Relaxed structures: Pn-3m Ag2O(110) on P3221 SiO2(01-11)

2 cells of Ag2O(110) on 2 of SiO2(01-11), with [001] along [2-1-10]; the film is strained by +3.1% and +2.3% in the plane and −5.5% along its normal. The learned potential PET-MAD placed the film on the substrate, for up to three pairs of terminations. DFT then relaxed up to 6 Å on each side of the interface, with the rest of the substrate held and the rest of the film rigid, and the same atoms of each slab alone.

The interface (56 Ag, 100 O and 36 Si atoms), relaxed in r2SCAN+rVV10:
192
Lattice="4.874 0 0 0 13.6808 0 0 0 53.76" pbc="T T F"
O 3.545 5.478 6.794
O 1.108 12.318 6.794
O 1.809 3.472 7.593
O 4.245 10.313 7.593
Si 2.731 4.816 7.909
Si 0.294 11.656 7.909
O 4.761 1.616 8.059
O 2.324 8.456 8.059
Si 1.31 2.265 8.479
Si 3.747 9.106 8.479
O 2.303 0.99 8.607
O 4.74 7.83 8.607
O 1.646 5.864 8.698
O 4.083 12.705 8.698
Si 3.807 0.562 8.764
Si 1.37 7.403 8.764
O 3.58 4.306 9.267
O 1.143 11.146 9.267
O 1.1 2.708 10.04
O 3.537 9.549 10.04
O 4.152 0.84 10.71
O 1.715 7.68 10.71
Si 3.594 4.703 10.798
Si 1.157 11.543 10.798
O 4.586 5.973 11.081
O 2.149 12.813 11.081
Si 0.173 2.236 11.232
Si 2.61 9.077 11.232
O 2.179 5.136 11.433
O 4.616 11.976 11.433
O 4.017 3.386 11.661
Si 1.16 6.329 11.652
O 1.58 10.226 11.661
Si 3.597 13.17 11.652
O 1.107 1.922 12.487
O 3.544 8.762 12.487
O 1.107 6.646 13.228
O 3.544 13.487 13.228
Si 1.132 2.183 14.083
Si 3.569 9.024 14.083
O 4.112 5.115 14.231
O 1.675 11.955 14.231
O 2.092 3.444 14.403
O 4.529 10.285 14.403
Si 0.173 6.402 14.518
Si 2.61 13.242 14.518
O 4.529 2.519 14.633
O 2.092 9.36 14.633
O 1.675 0.849 14.805
O 4.112 7.689 14.805
Si 3.569 3.78 14.954
Si 1.132 10.621 14.954
O 1.107 6.158 15.809
O 3.544 12.998 15.809
O 3.544 4.042 16.549
O 1.107 10.882 16.549
Si 1.132 6.419 17.404
Si 3.569 13.259 17.404
O 1.675 2.51 17.552
O 4.112 9.351 17.552
O 4.529 0.84 17.725
O 2.092 7.68 17.725
Si 2.61 3.797 17.84
Si 0.173 10.638 17.84
O 4.529 6.755 17.955
O 2.092 13.595 17.955
O 1.675 5.085 18.127
O 4.112 11.925 18.127
Si 1.132 1.176 18.275
Si 3.569 8.016 18.275
O 3.544 3.553 19.13
O 1.107 10.393 19.13
O 1.107 1.437 19.871
O 3.544 8.277 19.871
Si 3.574 3.821 20.734
Si 1.128 10.653 20.733
O 4.099 13.58 20.828
O 1.702 6.739 20.935
O 2.081 11.92 21.036
O 4.54 5.077 21.055
Si 0.154 1.183 21.151
Si 2.63 8.04 21.186
O 4.513 10.984 21.247
O 2.09 4.143 21.26
O 4.106 2.475 21.439
O 1.674 9.318 21.443
Si 1.141 5.397 21.641
Si 3.564 12.252 21.581
O 1.073 0.925 22.444
O 3.601 7.854 22.455
O 1.123 5.601 23.234
O 3.568 12.53 23.164
Si 1.144 1.201 24.031
Si 3.635 8.046 24.064
O 1.699 10.957 24.164
O 2.143 2.418 24.328
O 4.09 4.116 24.288
O 4.589 9.285 24.46
Si 2.709 12.197 24.5
Si 0.224 5.364 24.568
O 2.151 8.369 24.625
O 4.577 1.533 24.68
O 4.145 6.679 24.737
O 1.702 13.513 24.72
Si 3.558 2.782 25.023
Si 1.199 9.651 24.987
O 3.57 11.971 25.798
O 1.094 5.05 25.861
O 3.419 2.945 26.628
O 1.269 9.906 26.58
Ag 0.643 12.919 26.592
Ag 2.563 6.055 26.937
Ag 2.861 8.775 27.567
Ag 3.721 1.158 27.694
O 4.166 7.151 27.736
Ag 4.789 4.655 27.766
Ag 2.756 11.626 27.907
Ag 0.41 10.184 28.489
O 4.444 13.035 28.476
Ag 2.269 3.519 28.674
Ag 0.87 7.097 29.066
Ag 1.356 0.091 29.239
O 0.421 3.79 30.014
Ag 4.053 2.155 30.442
Ag 3.812 5.306 30.393
O 2.461 6.914 30.452
Ag 3.528 8.704 30.523
O 4.66 10.455 30.465
O 2.776 0.553 30.724
Ag 3.647 12.296 30.671
Ag 1.162 0.355 32.002
Ag 1.164 3.775 32.002
Ag 1.162 7.195 32.002
Ag 1.164 10.616 32.002
O 4.734 0.355 33.583
Ag 3.598 2.065 33.581
O 2.466 3.776 33.583
Ag 3.607 5.48 33.585
O 4.734 7.196 33.583
Ag 3.598 8.906 33.581
O 2.466 10.616 33.583
Ag 3.607 12.321 33.585
Ag 1.164 0.355 35.162
Ag 1.162 3.775 35.162
Ag 1.164 7.196 35.162
Ag 1.162 10.616 35.162
O 2.466 0.356 36.743
Ag 3.607 2.06 36.745
O 4.734 3.775 36.743
Ag 3.598 5.485 36.741
O 2.466 7.196 36.743
Ag 3.607 8.901 36.745
O 4.734 10.616 36.743
Ag 3.598 12.326 36.741
Ag 1.162 0.355 38.322
Ag 1.164 3.775 38.322
Ag 1.162 7.195 38.322
Ag 1.164 10.616 38.322
O 4.734 0.355 39.903
Ag 3.598 2.065 39.901
O 2.466 3.776 39.903
Ag 3.607 5.48 39.905
O 4.734 7.196 39.903
Ag 3.598 8.906 39.901
O 2.466 10.616 39.903
Ag 3.607 12.321 39.905
Ag 1.164 0.355 41.482
Ag 1.162 3.775 41.482
Ag 1.164 7.196 41.482
Ag 1.162 10.616 41.482
O 2.491 0.364 43.034
O 2.491 7.204 43.034
Ag 3.664 2.075 43.074
Ag 3.658 5.488 43.071
Ag 3.664 8.916 43.074
Ag 3.658 12.329 43.071
O 4.845 3.783 43.159
O 4.845 10.623 43.159
Ag 0.958 0.361 44.474
Ag 0.958 7.201 44.474
Ag 1.357 3.791 44.715
Ag 1.357 10.631 44.715
Ag 3.934 2.193 46.144
Ag 3.934 9.034 46.144
Ag 3.936 5.397 46.151
Ag 3.936 12.238 46.151
O 2.695 3.796 46.255
O 2.695 10.637 46.255
O 0.03 0.376 46.399
O 0.03 7.217 46.399
Ag 2.143 0.378 46.969
Ag 2.143 7.218 46.969

The strained slab of Pn-3m Ag2O(110) alone (56 Ag and 28 O atoms), relaxed in r2SCAN+rVV10:
84
Lattice="4.874 0 0 0 13.6808 0 0 0 33.6" pbc="T T F"
Ag 2.162 0.361 6.585
Ag 2.162 7.202 6.585
O 0.053 0.359 7.144
O 0.053 7.199 7.144
O 2.729 3.779 7.295
O 2.729 10.619 7.295
Ag 3.955 2.173 7.454
Ag 3.954 5.385 7.451
Ag 3.955 9.013 7.454
Ag 3.954 12.226 7.451
Ag 1.413 3.774 8.863
Ag 1.413 10.614 8.863
Ag 0.968 0.348 9.078
Ag 0.968 7.188 9.078
O 4.866 3.765 10.39
O 4.866 10.605 10.39
O 2.506 0.344 10.502
Ag 3.681 2.059 10.496
Ag 3.681 5.471 10.498
O 2.506 7.185 10.502
Ag 3.681 8.899 10.496
Ag 3.681 12.311 10.498
Ag 1.184 0.339 12.06
Ag 1.187 3.759 12.06
Ag 1.184 7.179 12.06
Ag 1.187 10.599 12.06
O 4.757 0.339 13.642
Ag 3.621 2.049 13.64
O 2.489 3.759 13.642
Ag 3.63 5.464 13.644
O 4.757 7.179 13.642
Ag 3.621 8.889 13.64
O 2.489 10.6 13.642
Ag 3.63 12.304 13.644
Ag 1.187 0.339 15.22
Ag 1.184 3.759 15.22
Ag 1.187 7.179 15.22
Ag 1.184 10.599 15.22
O 2.489 0.339 16.802
Ag 3.63 2.044 16.804
O 4.757 3.759 16.802
Ag 3.621 5.469 16.8
O 2.489 7.18 16.802
Ag 3.63 8.884 16.804
O 4.757 10.599 16.802
Ag 3.621 12.309 16.8
Ag 1.184 0.339 18.381
Ag 1.187 3.759 18.381
Ag 1.184 7.179 18.381
Ag 1.187 10.599 18.381
O 4.757 0.339 19.962
Ag 3.621 2.049 19.96
O 2.489 3.759 19.962
Ag 3.63 5.464 19.964
O 4.757 7.179 19.962
Ag 3.621 8.889 19.96
O 2.489 10.6 19.962
Ag 3.63 12.304 19.964
Ag 1.187 0.339 21.541
Ag 1.184 3.759 21.541
Ag 1.187 7.179 21.541
Ag 1.184 10.599 21.541
O 2.514 0.347 23.093
Ag 3.686 2.059 23.133
Ag 3.681 5.472 23.13
O 2.514 7.188 23.093
Ag 3.686 8.899 23.133
Ag 3.681 12.312 23.13
O 4.867 3.767 23.218
O 4.867 10.607 23.218
Ag 0.98 0.345 24.533
Ag 0.98 7.185 24.533
Ag 1.38 3.775 24.774
Ag 1.38 10.615 24.774
Ag 3.957 2.177 26.203
Ag 3.959 5.381 26.21
Ag 3.957 9.017 26.203
Ag 3.959 12.221 26.21
O 2.718 3.78 26.314
O 2.718 10.62 26.314
O 0.053 0.36 26.458
O 0.053 7.2 26.458
Ag 2.165 0.361 27.028
Ag 2.165 7.201 27.028
